Relaxed structures: ZnPS3 on GaGeTe

In the stack, the two sheets are strained by up to about 3% to share a cell.

The stack (Ga18Ge18P8S24Te18Zn8), relaxed in r2SCAN+rVV10:
94
Lattice="12.0165 0 0 -6.0083 10.4066 0 0 0 29.0704" pbc="T T F"
Te -0.001 2.313 6.983
Te 4.004 2.312 6.985
Te 8.012 2.312 6.985
Te -2.003 5.782 6.984
Te 2.002 5.782 6.984
Te 6.007 5.783 6.985
Te -0.001 9.25 6.984
Te -4.006 9.251 6.982
Te 4.005 9.25 6.983
Ga 1.999 1.155 8.264
Ga 6.008 1.156 8.262
Ga 10.016 1.154 8.264
Ga 0 4.624 8.264
Ga 4.004 4.625 8.262
Ga 8.011 4.626 8.262
Ga -2.005 8.095 8.264
Ga 2.004 8.095 8.264
Ga 6.008 8.098 8.264
Ge 2.002 1.156 10.682
Ge 6.008 1.156 10.681
Ge 10.014 1.156 10.682
Ge -0.001 4.624 10.683
Ge 4.004 4.626 10.681
Ge 8.011 4.625 10.681
Ge -2.004 8.095 10.683
Ge 2.004 8.095 10.683
Ge 6.008 8.095 10.682
Ge -0.001 0 11.493
Ge 4.006 0.002 11.49
Ge 8.01 0.001 11.492
Ge -2.004 3.469 11.49
Ge 2.003 3.469 11.492
Ge 6.007 3.469 11.492
Ge -0.001 6.938 11.491
Ge 4.006 6.937 11.49
Ge 8.01 6.936 11.492
Ga 4.008 0.005 13.905
Ga 8.01 0.003 13.911
Ga 12.014 0.001 13.912
Ga 2.006 3.466 13.912
Ga 6.006 3.47 13.912
Ga 10.011 3.468 13.904
Ga -0.002 6.939 13.911
Ga 4.01 6.937 13.905
Ga 8.007 6.934 13.911
Te -0.007 2.316 15.191
Te 4.006 2.307 15.195
Te 8.017 2.318 15.185
Te -2.005 5.774 15.19
Te 2.011 5.786 15.181
Te 6.002 5.782 15.196
Te 4.003 9.243 15.192
Te -3.998 9.254 15.181
Te -0.007 9.254 15.191
S 4.351 0.168 18.872
S 10.361 0.181 18.88
S 1.307 1.872 18.881
S 7.296 1.875 18.887
S -1.707 3.672 18.867
S 4.302 3.678 18.873
S 1.338 5.367 18.9
S 7.361 5.373 18.874
S -1.708 7.089 18.884
S 4.293 7.08 18.869
S -4.723 8.865 18.896
S 1.307 8.874 18.883
P 0.314 0.173 19.383
P 6.32 0.167 19.38
P -2.687 5.376 19.377
P 3.315 5.376 19.38
Zn 3.318 1.898 20.461
Zn 9.329 1.9 20.462
Zn 0.321 3.648 20.463
Zn 6.328 3.647 20.464
Zn 0.315 7.102 20.463
Zn 6.322 7.105 20.462
Zn -2.683 8.849 20.463
Zn 3.322 8.849 20.461
P 0.312 0.172 21.569
P 6.319 0.169 21.567
P -2.691 5.375 21.565
P 3.315 5.375 21.567
S 2.279 0.17 22.063
S 8.287 0.173 22.061
S -0.669 1.879 22.061
S 5.337 1.876 22.059
S 2.337 3.666 22.06
S 8.342 3.667 22.056
S -0.725 5.373 22.063
S 5.285 5.377 22.058
S -3.674 7.079 22.06
S 2.335 7.081 22.062
S -0.671 8.869 22.062
S 5.334 8.873 22.06
